Relaxed structures from a DFT study of an adlayer of CHC on Si-terminated C49-TiSi2(021) (axes a < c < b)

They can include metastable forms and reference structures, such as a clean host or a free molecule. Learned potentials proposed many of the starting structures, and made any amorphous part.

A slab (C14H7Si60Ti30), relaxed in rev-vdW-DF2 with the first 50 atoms held:
111
Lattice="11.7086 0 0 -1.6479 11.592 0 0 0 27.5" pbc="T T F"
Si 1.822 2.099 6
Si 10.859 4.418 6
Si 8.188 6.736 6
Si 5.517 9.055 6
Si 2.845 11.373 6
Si 8.806 2.053 6.371
Si 6.135 4.371 6.371
Si 3.464 6.689 6.371
Si 0.793 9.008 6.371
Si 9.83 11.326 6.371
Ti 7.108 0.096 7.026
Ti 4.437 2.414 7.026
Ti 1.766 4.732 7.026
Ti -0.906 7.051 7.026
Ti 8.132 9.369 7.026
Ti 11.299 2.226 7.299
Ti 8.627 4.544 7.299
Ti 5.956 6.863 7.299
Ti 3.285 9.181 7.299
Ti 0.614 11.499 7.299
Si 9.6 0.269 7.954
Si 6.929 2.587 7.954
Si 4.258 4.906 7.954
Si 1.586 7.224 7.954
Si -1.085 9.543 7.954
Si 4.876 0.222 8.325
Si 2.205 2.541 8.325
Si -0.466 4.859 8.325
Si 8.571 7.177 8.325
Si 5.9 9.496 8.325
Si 0.732 0.844 9.162
Si 9.77 3.162 9.162
Si 7.098 5.481 9.162
Si 4.427 7.799 9.162
Si 1.756 10.117 9.162
Si 7.717 0.797 9.533
Si 5.045 3.115 9.533
Si 2.374 5.434 9.533
Si -0.297 7.752 9.533
Si 8.74 10.07 9.533
Ti 3.347 1.158 10.188
Ti 0.676 3.477 10.188
Ti 9.713 5.795 10.188
Ti 7.042 8.114 10.188
Ti 4.371 10.432 10.188
Ti 10.209 0.97 10.46
Ti 7.538 3.289 10.46
Ti 4.866 5.607 10.46
Ti 2.195 7.926 10.46
Ti -0.476 10.244 10.46
Si 5.829 1.323 11.138
Si 0.488 5.979 11.133
Si 3.152 3.635 11.177
Si 9.544 8.295 11.162
Si 6.848 10.595 11.156
Si 1.105 1.306 11.515
Si 10.191 3.597 11.532
Si 7.523 5.932 11.489
Si 4.852 8.251 11.483
Si 2.167 10.601 11.507
Si 8.692 1.899 12.306
Si 9.694 11.171 12.326
Si 6.088 4.298 12.387
Si 3.366 6.598 12.356
Si 0.71 8.961 12.364
Si 3.913 1.839 12.686
Si 10.302 6.461 12.685
Si 4.922 11.076 12.696
Si 1.329 4.25 12.777
Si 7.656 8.808 12.752
Ti 8.612 4.475 13.329
Ti 5.982 6.819 13.306
Ti 3.283 9.105 13.268
Ti 0.563 11.474 13.328
Ti 11.224 2.123 13.4
Ti 3.876 4.415 13.532
Ti 1.051 6.818 13.545
Ti 6.413 2.081 13.594
Ti 10.259 8.906 13.685
Ti 7.328 11.315 13.652
C 1.102 3.26 14.428
Si 8.441 7.026 14.365
Si 5.793 9.229 14.389
Si 9.87 11.36 14.628
Si 8.979 2.182 14.67
Si 3.745 6.752 14.726
Si 2.604 2.221 14.799
Si 1.06 9.381 14.825
Si 6.427 4.747 14.89
C 5.26 3.277 15.012
C 7.732 0.856 15.063
Si 10.903 5.269 15.067
C -0.116 8.006 15.142
Si 3.514 11.229 15.128
C 0.001 3.59 15.273
C 9.072 5.501 15.298
C 4.166 9.51 15.282
C 1.673 11.099 15.416
C 3.288 8.413 15.509
C 2.365 0.556 15.577
C 6.452 0.939 15.627
C 3.98 3.283 15.551
C 8.111 4.56 15.694
C 0.187 6.73 15.654
H 1.513 0.4 16.253
H -0.059 3.099 16.257
H 2.571 8.42 16.346
H 3.694 3.926 16.399
H 0.98 6.539 16.393
H 6.209 1.606 16.463
H 8.304 3.799 16.465

A slab (C14H7Si60Ti30), relaxed in rev-vdW-DF2 with the first 50 atoms held:
111
Lattice="11.7086 0 0 -1.6479 11.592 0 0 0 27.5" pbc="T T F"
Si 1.822 2.099 6
Si 10.859 4.418 6
Si 8.188 6.736 6
Si 5.517 9.055 6
Si 2.845 11.373 6
Si 8.806 2.053 6.371
Si 6.135 4.371 6.371
Si 3.464 6.689 6.371
Si 0.793 9.008 6.371
Si 9.83 11.326 6.371
Ti 7.108 0.096 7.026
Ti 4.437 2.414 7.026
Ti 1.766 4.732 7.026
Ti -0.906 7.051 7.026
Ti 8.132 9.369 7.026
Ti 11.299 2.226 7.299
Ti 8.627 4.544 7.299
Ti 5.956 6.863 7.299
Ti 3.285 9.181 7.299
Ti 0.614 11.499 7.299
Si 9.6 0.269 7.954
Si 6.929 2.587 7.954
Si 4.258 4.906 7.954
Si 1.586 7.224 7.954
Si -1.085 9.543 7.954
Si 4.876 0.222 8.325
Si 2.205 2.541 8.325
Si -0.466 4.859 8.325
Si 8.571 7.177 8.325
Si 5.9 9.496 8.325
Si 0.732 0.844 9.162
Si 9.77 3.162 9.162
Si 7.098 5.481 9.162
Si 4.427 7.799 9.162
Si 1.756 10.117 9.162
Si 7.717 0.797 9.533
Si 5.045 3.115 9.533
Si 2.374 5.434 9.533
Si -0.297 7.752 9.533
Si 8.74 10.07 9.533
Ti 3.347 1.158 10.188
Ti 0.676 3.477 10.188
Ti 9.713 5.795 10.188
Ti 7.042 8.114 10.188
Ti 4.371 10.432 10.188
Ti 10.209 0.97 10.46
Ti 7.538 3.289 10.46
Ti 4.866 5.607 10.46
Ti 2.195 7.926 10.46
Ti -0.476 10.244 10.46
Si 5.839 1.321 11.112
Si 0.482 5.982 11.131
Si 6.849 10.615 11.143
Si 3.163 3.619 11.21
Si 9.538 8.299 11.166
Si 1.104 1.301 11.509
Si 10.18 3.612 11.538
Si 7.487 5.901 11.459
Si 4.831 8.239 11.464
Si 2.172 10.606 11.5
Si 8.694 1.895 12.281
Si 9.689 11.17 12.325
Si 3.388 6.572 12.415
Si 0.73 8.96 12.385
Si 6.061 4.291 12.47
Si 4.924 11.114 12.632
Si 3.959 1.829 12.746
Si 10.314 6.448 12.68
Si 7.64 8.89 12.69
Si 1.276 4.269 12.759
Ti 8.555 4.531 13.336
Ti 6.029 6.899 13.271
Ti 3.319 9.121 13.256
Ti 0.58 11.458 13.328
Ti 11.209 2.116 13.392
Ti 6.522 1.974 13.52
Ti 1.028 6.8 13.548
Ti 3.838 4.354 13.587
Ti 10.261 8.928 13.676
Ti 7.328 11.344 13.683
Si 8.442 7.113 14.316
C 0.942 3.33 14.434
Si 2.479 2.267 14.611
Si 9.88 11.361 14.628
Si 8.937 2.228 14.657
Si 5.936 9.378 14.699
Si 3.762 6.706 14.904
Si 1.171 9.369 14.893
C 7.717 0.906 15.088
Si 6.069 4.781 15.065
Si 10.749 5.335 15.093
C -0.097 8.05 15.133
Si 3.525 11.293 15.086
C 4.158 9.562 15.227
C -0.131 3.662 15.291
C 8.89 5.559 15.288
C 5.569 6.58 15.383
C 6.51 7.678 15.37
C 3.165 8.505 15.426
C 1.691 11.165 15.376
C 2.42 0.655 15.542
C 6.387 1.011 15.577
C 7.905 4.59 15.613
C 0.119 6.749 15.64
H 1.585 0.526 16.245
H 7.287 7.715 16.158
H 6.066 1.792 16.28
H -0.2 3.144 16.26
H 8.118 3.829 16.38
H 0.899 6.506 16.38
H 2.642 8.445 16.398

A slab (C20H10Si60Ti30), relaxed in rev-vdW-DF2 with the first 50 atoms held:
120
Lattice="11.7086 0 0 -1.6479 11.592 0 0 0 27.5" pbc="T T F"
Si 1.822 2.099 6
Si 10.859 4.418 6
Si 8.188 6.736 6
Si 5.517 9.055 6
Si 2.845 11.373 6
Si 8.806 2.053 6.371
Si 6.135 4.371 6.371
Si 3.464 6.689 6.371
Si 0.793 9.008 6.371
Si 9.83 11.326 6.371
Ti 7.108 0.096 7.026
Ti 4.437 2.414 7.026
Ti 1.766 4.732 7.026
Ti -0.906 7.051 7.026
Ti 8.132 9.369 7.026
Ti 11.299 2.226 7.299
Ti 8.627 4.544 7.299
Ti 5.956 6.863 7.299
Ti 3.285 9.181 7.299
Ti 0.614 11.499 7.299
Si 9.6 0.269 7.954
Si 6.929 2.587 7.954
Si 4.258 4.906 7.954
Si 1.586 7.224 7.954
Si -1.085 9.543 7.954
Si 4.876 0.222 8.325
Si 2.205 2.541 8.325
Si -0.466 4.859 8.325
Si 8.571 7.177 8.325
Si 5.9 9.496 8.325
Si 0.732 0.844 9.162
Si 9.77 3.162 9.162
Si 7.098 5.481 9.162
Si 4.427 7.799 9.162
Si 1.756 10.117 9.162
Si 7.717 0.797 9.533
Si 5.045 3.115 9.533
Si 2.374 5.434 9.533
Si -0.297 7.752 9.533
Si 8.74 10.07 9.533
Ti 3.347 1.158 10.188
Ti 0.676 3.477 10.188
Ti 9.713 5.795 10.188
Ti 7.042 8.114 10.188
Ti 4.371 10.432 10.188
Ti 10.209 0.97 10.46
Ti 7.538 3.289 10.46
Ti 4.866 5.607 10.46
Ti 2.195 7.926 10.46
Ti -0.476 10.244 10.46
Si 5.832 1.315 11.099
Si 3.139 3.619 11.142
Si 0.479 5.989 11.1
Si 9.517 8.301 11.174
Si 6.853 10.624 11.183
Si 1.112 1.32 11.531
Si 10.19 3.623 11.54
Si 7.497 5.909 11.468
Si 4.857 8.223 11.471
Si 2.218 10.577 11.499
Si 9.74 11.197 12.341
Si 8.692 1.994 12.389
Si 6.049 4.305 12.397
Si 3.385 6.576 12.38
Si 0.796 8.959 12.407
Si 3.898 1.809 12.646
Si 1.289 4.245 12.693
Si 10.31 6.432 12.682
Si 7.569 8.834 12.729
Si 4.894 11.146 12.658
Ti 6.045 6.862 13.349
Ti 3.42 9.1 13.312
Ti 0.634 11.42 13.31
Ti 8.546 4.504 13.357
Ti 6.331 2.058 13.521
Ti 11.162 2.158 13.477
Ti 3.804 4.325 13.489
Ti 1.046 6.774 13.5
Ti 10.215 8.912 13.685
Ti 7.382 11.415 13.685
C 1.157 3.28 14.348
Si 8.496 6.964 14.317
C 8.517 9.47 14.637
Si 2.574 2.144 14.727
Si -1.414 11.2 14.748
Si 3.642 6.674 14.809
Si 8.812 2.472 14.947
C 7.682 1.008 15.008
C 5.2 3.185 14.955
Si 6.313 4.666 15.047
Si 10.921 5.327 15.015
Si 5.863 9.026 14.971
Si 1.336 9.263 14.997
C 10.602 0.759 15.099
C -0.028 8.067 15.133
Si 3.534 11.228 15.126
C 0.207 3.77 15.28
C 9.078 5.487 15.308
C 5.379 6.238 15.45
C 4.153 9.529 15.395
C 7.435 9.941 15.385
C 1.694 11.06 15.369
C 2.254 0.448 15.477
C 3.922 3.18 15.512
C 3.13 8.457 15.507
C 6.428 0.963 15.605
C 6.25 7.344 15.648
C 8.117 4.451 15.662
C 0.164 6.785 15.665
C 10.296 1.862 15.865
H 0.348 3.459 16.323
H 7.136 7.239 16.298
H 1.631 0.424 16.393
H 6.143 1.626 16.432
H 3.645 3.834 16.356
H 0.947 6.559 16.41
H 7.59 10.308 16.41
H 2.742 8.229 16.52
H 8.222 3.917 16.628
H 10.77 2.141 16.809

A slab (C20H10Si60Ti30), relaxed in rev-vdW-DF2 with the first 50 atoms held:
120
Lattice="11.7086 0 0 -1.6479 11.592 0 0 0 27.5" pbc="T T F"
Si 1.822 2.099 6
Si 10.859 4.418 6
Si 8.188 6.736 6
Si 5.517 9.055 6
Si 2.845 11.373 6
Si 8.806 2.053 6.371
Si 6.135 4.371 6.371
Si 3.464 6.689 6.371
Si 0.793 9.008 6.371
Si 9.83 11.326 6.371
Ti 7.108 0.096 7.026
Ti 4.437 2.414 7.026
Ti 1.766 4.732 7.026
Ti -0.906 7.051 7.026
Ti 8.132 9.369 7.026
Ti 11.299 2.226 7.299
Ti 8.627 4.544 7.299
Ti 5.956 6.863 7.299
Ti 3.285 9.181 7.299
Ti 0.614 11.499 7.299
Si 9.6 0.269 7.954
Si 6.929 2.587 7.954
Si 4.258 4.906 7.954
Si 1.586 7.224 7.954
Si -1.085 9.543 7.954
Si 4.876 0.222 8.325
Si 2.205 2.541 8.325
Si -0.466 4.859 8.325
Si 8.571 7.177 8.325
Si 5.9 9.496 8.325
Si 0.732 0.844 9.162
Si 9.77 3.162 9.162
Si 7.098 5.481 9.162
Si 4.427 7.799 9.162
Si 1.756 10.117 9.162
Si 7.717 0.797 9.533
Si 5.045 3.115 9.533
Si 2.374 5.434 9.533
Si -0.297 7.752 9.533
Si 8.74 10.07 9.533
Ti 3.347 1.158 10.188
Ti 0.676 3.477 10.188
Ti 9.713 5.795 10.188
Ti 7.042 8.114 10.188
Ti 4.371 10.432 10.188
Ti 10.209 0.97 10.46
Ti 7.538 3.289 10.46
Ti 4.866 5.607 10.46
Ti 2.195 7.926 10.46
Ti -0.476 10.244 10.46
Si 5.842 1.305 11.102
Si 3.14 3.626 11.147
Si 0.462 5.997 11.101
Si 9.516 8.306 11.173
Si 6.864 10.612 11.19
Si 1.113 1.314 11.531
Si 10.191 3.619 11.546
Si 7.491 5.944 11.489
Si 4.848 8.231 11.476
Si 2.23 10.563 11.505
Si 3.315 6.543 12.248
Si 9.754 11.177 12.347
Si 6.049 4.286 12.364
Si 8.724 2.02 12.472
Si 0.807 8.989 12.45
Si 3.924 1.82 12.641
Si 1.299 4.249 12.687
Si 10.301 6.455 12.675
Si 7.573 8.774 12.712
Si 4.911 11.131 12.666
Ti 5.94 6.827 13.346
Ti 0.656 11.434 13.293
Ti 8.555 4.559 13.357
Ti 3.452 9.051 13.374
Ti 6.36 2.039 13.521
Ti 11.189 2.154 13.506
Ti 3.831 4.355 13.522
Ti 1.039 6.797 13.487
Ti 10.166 8.897 13.705
Ti 7.43 11.38 13.678
C 1.212 3.281 14.335
Si 3.541 6.728 14.55
Si 2.622 2.14 14.722
Si 8.453 7.052 14.701
C 8.592 9.52 14.764
Si -1.324 11.158 14.76
Si 6.433 4.579 14.874
C 7.778 1.057 15.015
C 5.238 3.181 14.953
Si -0.729 5.341 14.952
Si 5.967 8.986 15.024
C 10.705 0.725 15.089
Si 8.93 2.51 15.132
Si 3.642 11.221 15.125
C 0.238 3.779 15.241
C 0.036 8.093 15.153
Si 1.462 9.237 15.213
C 9.162 5.424 15.313
C 1.783 11.058 15.349
C 6.709 7.315 15.437
C 7.478 10.019 15.43
C 2.314 0.427 15.453
C 3.964 3.175 15.52
C 4.253 9.518 15.477
C 6.524 0.98 15.608
C 8.306 4.26 15.636
C 3.185 8.507 15.626
C 5.934 6.175 15.696
C 0.205 6.798 15.659
C 10.427 1.79 15.909
H 0.349 3.489 16.292
H 1.733 0.417 16.397
H 6.223 1.622 16.447
H 3.681 3.827 16.363
H 5.081 6.197 16.391
H 0.962 6.544 16.422
H 7.557 10.439 16.442
H 7.837 4.207 16.636
H 3.141 7.911 16.556
H 10.962 2.03 16.832

A slab (C20H10Si60Ti30), relaxed in rev-vdW-DF2 with the first 50 atoms held:
120
Lattice="11.7086 0 0 -1.6479 11.592 0 0 0 27.5" pbc="T T F"
Si 1.822 2.099 6
Si 10.859 4.418 6
Si 8.188 6.736 6
Si 5.517 9.055 6
Si 2.845 11.373 6
Si 8.806 2.053 6.371
Si 6.135 4.371 6.371
Si 3.464 6.689 6.371
Si 0.793 9.008 6.371
Si 9.83 11.326 6.371
Ti 7.108 0.096 7.026
Ti 4.437 2.414 7.026
Ti 1.766 4.732 7.026
Ti -0.906 7.051 7.026
Ti 8.132 9.369 7.026
Ti 11.299 2.226 7.299
Ti 8.627 4.544 7.299
Ti 5.956 6.863 7.299
Ti 3.285 9.181 7.299
Ti 0.614 11.499 7.299
Si 9.6 0.269 7.954
Si 6.929 2.587 7.954
Si 4.258 4.906 7.954
Si 1.586 7.224 7.954
Si -1.085 9.543 7.954
Si 4.876 0.222 8.325
Si 2.205 2.541 8.325
Si -0.466 4.859 8.325
Si 8.571 7.177 8.325
Si 5.9 9.496 8.325
Si 0.732 0.844 9.162
Si 9.77 3.162 9.162
Si 7.098 5.481 9.162
Si 4.427 7.799 9.162
Si 1.756 10.117 9.162
Si 7.717 0.797 9.533
Si 5.045 3.115 9.533
Si 2.374 5.434 9.533
Si -0.297 7.752 9.533
Si 8.74 10.07 9.533
Ti 3.347 1.158 10.188
Ti 0.676 3.477 10.188
Ti 9.713 5.795 10.188
Ti 7.042 8.114 10.188
Ti 4.371 10.432 10.188
Ti 10.209 0.97 10.46
Ti 7.538 3.289 10.46
Ti 4.866 5.607 10.46
Ti 2.195 7.926 10.46
Ti -0.476 10.244 10.46
Si 5.827 1.324 11.098
Si 3.131 3.619 11.148
Si 0.488 5.974 11.103
Si 9.524 8.306 11.177
Si 6.842 10.626 11.174
Si 1.109 1.308 11.534
Si 7.504 5.914 11.465
Si 4.858 8.223 11.472
Si 2.226 10.568 11.495
Si 10.199 3.618 11.554
Si 8.663 1.988 12.304
Si 6.056 4.322 12.393
Si 3.404 6.575 12.396
Si 0.794 8.939 12.377
Si 9.723 11.224 12.428
Si 3.897 1.803 12.644
Si 10.324 6.423 12.675
Si 7.598 8.865 12.738
Si 4.857 11.155 12.659
Si 1.295 4.221 12.752
Ti 8.541 4.503 13.348
Ti 6.074 6.876 13.35
Ti 3.423 9.1 13.317
Ti 0.663 11.405 13.293
Ti 6.349 2.084 13.525
Ti 11.165 2.07 13.489
Ti 3.829 4.314 13.491
Ti 1.047 6.764 13.499
Ti 10.262 8.885 13.699
Ti 7.24 11.454 13.671
Si 8.518 6.97 14.311
C 1.105 3.216 14.399
C 8.521 9.576 14.549
Si 2.571 2.117 14.739
Si 8.7 2.424 14.848
Si 3.722 6.621 14.839
Si -1.253 11.142 14.826
Si 5.903 9.053 14.945
Si 1.333 9.188 14.948
C 7.505 0.996 15.006
C 5.199 3.233 14.965
Si 10.913 5.298 15.007
Si 6.325 4.69 15.078
C -0.024 8.007 15.146
C 9.974 1.216 15.155
C 0.036 3.667 15.224
Si 3.528 11.12 15.209
C 9.08 5.497 15.301
C 1.718 10.96 15.341
C 4.179 9.448 15.433
C 7.47 10.02 15.354
C 2.287 0.359 15.455
C 3.915 3.171 15.518
C 5.471 6.293 15.474
C 3.167 8.371 15.495
C 6.368 7.389 15.617
C 11.16 0.844 15.695
C 6.292 0.915 15.659
C 8.121 4.497 15.688
C 0.189 6.714 15.656
H -0.064 3.219 16.222
H 7.238 7.311 16.289
H 1.782 0.394 16.437
H 5.99 1.621 16.439
H 3.614 3.811 16.364
H 1.003 6.476 16.363
H 7.65 10.35 16.387
H 2.676 8.204 16.476
H -0.119 1.319 16.59
H 8.291 3.885 16.597

A slab (C22H11Si60Ti30), relaxed in rev-vdW-DF2 with the first 50 atoms held:
123
Lattice="11.7086 0 0 -1.6479 11.592 0 0 0 27.5" pbc="T T F"
Si 1.822 2.099 6
Si 10.859 4.418 6
Si 8.188 6.736 6
Si 5.517 9.055 6
Si 2.845 11.373 6
Si 8.806 2.053 6.371
Si 6.135 4.371 6.371
Si 3.464 6.689 6.371
Si 0.793 9.008 6.371
Si 9.83 11.326 6.371
Ti 7.108 0.096 7.026
Ti 4.437 2.414 7.026
Ti 1.766 4.732 7.026
Ti -0.906 7.051 7.026
Ti 8.132 9.369 7.026
Ti 11.299 2.226 7.299
Ti 8.627 4.544 7.299
Ti 5.956 6.863 7.299
Ti 3.285 9.181 7.299
Ti 0.614 11.499 7.299
Si 9.6 0.269 7.954
Si 6.929 2.587 7.954
Si 4.258 4.906 7.954
Si 1.586 7.224 7.954
Si -1.085 9.543 7.954
Si 4.876 0.222 8.325
Si 2.205 2.541 8.325
Si -0.466 4.859 8.325
Si 8.571 7.177 8.325
Si 5.9 9.496 8.325
Si 0.732 0.844 9.162
Si 9.77 3.162 9.162
Si 7.098 5.481 9.162
Si 4.427 7.799 9.162
Si 1.756 10.117 9.162
Si 7.717 0.797 9.533
Si 5.045 3.115 9.533
Si 2.374 5.434 9.533
Si -0.297 7.752 9.533
Si 8.74 10.07 9.533
Ti 3.347 1.158 10.188
Ti 0.676 3.477 10.188
Ti 9.713 5.795 10.188
Ti 7.042 8.114 10.188
Ti 4.371 10.432 10.188
Ti 10.209 0.97 10.46
Ti 7.538 3.289 10.46
Ti 4.866 5.607 10.46
Ti 2.195 7.926 10.46
Ti -0.476 10.244 10.46
Si 3.203 3.635 11.133
Si 6.839 10.608 11.133
Si 5.819 1.319 11.162
Si 0.475 5.989 11.165
Si 9.541 8.27 11.155
Si 1.15 1.319 11.5
Si 10.192 3.619 11.498
Si 7.55 5.927 11.488
Si 4.832 8.236 11.501
Si 2.182 10.578 11.512
Si 0.699 8.919 12.338
Si 8.721 1.971 12.356
Si 6.108 4.316 12.419
Si 9.749 11.268 12.378
Si 3.444 6.648 12.524
Si 1.327 4.189 12.585
Si 7.622 8.819 12.615
Si 3.871 1.833 12.684
Si 10.27 6.462 12.728
Si 4.902 11.089 12.671
Ti 11.27 2.165 13.322
Ti 6.075 6.84 13.312
Ti 3.254 9.075 13.321
Ti 0.59 11.427 13.325
Ti 8.679 4.5 13.361
Ti 6.426 2.062 13.596
Ti 3.778 4.374 13.58
Ti 1.052 6.728 13.629
Ti 10.113 9.037 13.604
Ti 7.415 11.325 13.568
Si 0.197 4.294 14.693
Si 0.982 9.158 14.744
Si 9.042 2.211 14.755
Si 6.256 9.073 14.765
Si -1.543 11.493 14.806
Si 2.527 2.056 14.917
C 7.798 0.863 14.97
C 5.214 3.118 14.991
Si 6.496 4.524 15.008
Si 8.616 6.62 15.048
C -0.306 7.768 14.988
C 8.866 10.152 14.983
C 2.667 5.501 15.086
Si 3.729 11.036 15.059
C 1.861 10.816 15.232
C 0.757 2.584 15.262
C 5.73 6.171 15.329
C 4.481 9.345 15.314
C 2.555 0.282 15.529
C 6.788 7.258 15.479
C 7.596 10.181 15.546
C 6.542 0.831 15.59
C -0.207 1.571 15.581
C 3.952 3.171 15.57
C 8.266 4.832 15.588
C 1.375 5.563 15.561
C 10.116 7.716 15.575
C 9.194 3.804 15.73
C 3.614 8.313 15.734
Si 4.02 6.505 15.948
H 10.167 4.011 16.223
H 1.906 0.131 16.408
H 10.777 1.688 16.402
H 9.887 8.354 16.44
H 2.761 8.62 16.361
H 7.323 10.776 16.428
H 6.281 1.456 16.452
H 3.728 3.708 16.503
H 1.06 6.02 16.509
H 6.834 7.651 16.511
C 3.878 6.145 17.751
C 3.794 5.879 18.936
H 3.724 5.648 19.98

A slab (C22H11Si60Ti30), relaxed in rev-vdW-DF2 with the first 50 atoms held:
123
Lattice="11.7086 0 0 -1.6479 11.592 0 0 0 27.5" pbc="T T F"
Si 1.822 2.099 6
Si 10.859 4.418 6
Si 8.188 6.736 6
Si 5.517 9.055 6
Si 2.845 11.373 6
Si 8.806 2.053 6.371
Si 6.135 4.371 6.371
Si 3.464 6.689 6.371
Si 0.793 9.008 6.371
Si 9.83 11.326 6.371
Ti 7.108 0.096 7.026
Ti 4.437 2.414 7.026
Ti 1.766 4.732 7.026
Ti -0.906 7.051 7.026
Ti 8.132 9.369 7.026
Ti 11.299 2.226 7.299
Ti 8.627 4.544 7.299
Ti 5.956 6.863 7.299
Ti 3.285 9.181 7.299
Ti 0.614 11.499 7.299
Si 9.6 0.269 7.954
Si 6.929 2.587 7.954
Si 4.258 4.906 7.954
Si 1.586 7.224 7.954
Si -1.085 9.543 7.954
Si 4.876 0.222 8.325
Si 2.205 2.541 8.325
Si -0.466 4.859 8.325
Si 8.571 7.177 8.325
Si 5.9 9.496 8.325
Si 0.732 0.844 9.162
Si 9.77 3.162 9.162
Si 7.098 5.481 9.162
Si 4.427 7.799 9.162
Si 1.756 10.117 9.162
Si 7.717 0.797 9.533
Si 5.045 3.115 9.533
Si 2.374 5.434 9.533
Si -0.297 7.752 9.533
Si 8.74 10.07 9.533
Ti 3.347 1.158 10.188
Ti 0.676 3.477 10.188
Ti 9.713 5.795 10.188
Ti 7.042 8.114 10.188
Ti 4.371 10.432 10.188
Ti 10.209 0.97 10.46
Ti 7.538 3.289 10.46
Ti 4.866 5.607 10.46
Ti 2.195 7.926 10.46
Ti -0.476 10.244 10.46
Si 5.83 1.299 11.101
Si 3.183 3.587 11.087
Si 0.46 6.009 11.137
Si 9.545 8.306 11.197
Si 6.864 10.621 11.166
Si 1.044 1.323 11.505
Si 10.138 3.603 11.537
Si 7.505 5.945 11.492
Si 4.86 8.248 11.469
Si 2.236 10.606 11.486
Si 0.711 9.033 12.308
Si 6.103 4.272 12.355
Si 3.44 6.551 12.406
Si 9.739 11.207 12.421
Si 8.647 1.992 12.453
Si 3.87 1.769 12.634
Si 1.268 4.018 12.691
Si 10.31 6.435 12.73
Si 7.608 8.779 12.67
Si 4.936 11.083 12.66
Ti 0.561 11.487 13.148
Ti 3.383 9.061 13.323
Ti 8.566 4.583 13.393
C 2.307 5.387 13.438
Ti 5.977 6.862 13.362
Ti 6.279 1.967 13.533
Ti 11.019 2.153 13.544
Ti 3.936 4.183 13.506
Ti 1.137 6.981 13.566
Ti 7.386 11.341 13.697
Ti 10.1 8.934 13.842
C 1.049 3.15 14.387
Si 5.896 9.231 14.544
C -0.676 6.957 14.564
Si 1.159 9.346 14.693
Si 2.486 2.022 14.809
C 2.606 5.618 14.849
Si 8.334 7.015 14.82
Si 6.268 4.589 14.936
Si 10.647 5.15 14.851
C 7.648 1.003 15.038
C 5.16 3.108 14.999
C 8.574 9.522 14.975
Si -1.263 11.271 14.968
C 10.616 0.74 15.112
Si 8.769 2.481 15.148
Si 3.96 6.801 15.091
Si 3.436 11.214 15.166
C 0.17 3.819 15.274
C -0.025 8.014 15.289
C 2.113 0.301 15.352
C 4.27 9.588 15.407
C 8.962 5.35 15.508
C 5.659 6.224 15.537
C 7.397 10.009 15.474
C 6.405 0.927 15.646
C 3.883 3.026 15.556
H 2.043 5.104 15.632
C 6.61 7.316 15.575
C 8.044 4.213 15.706
C 3.451 8.47 15.69
C 1.579 10.934 15.796
C 10.277 1.789 15.937
H 0.266 3.594 16.346
H 3.597 3.692 16.384
H -0.064 7.943 16.387
H 6.516 8.021 16.411
H 2.621 8.543 16.409
H 6.128 1.582 16.485
H 7.216 10.343 16.502
H 7.641 4.026 16.721
H 10.821 2.067 16.846
H 1.57 10.722 16.888
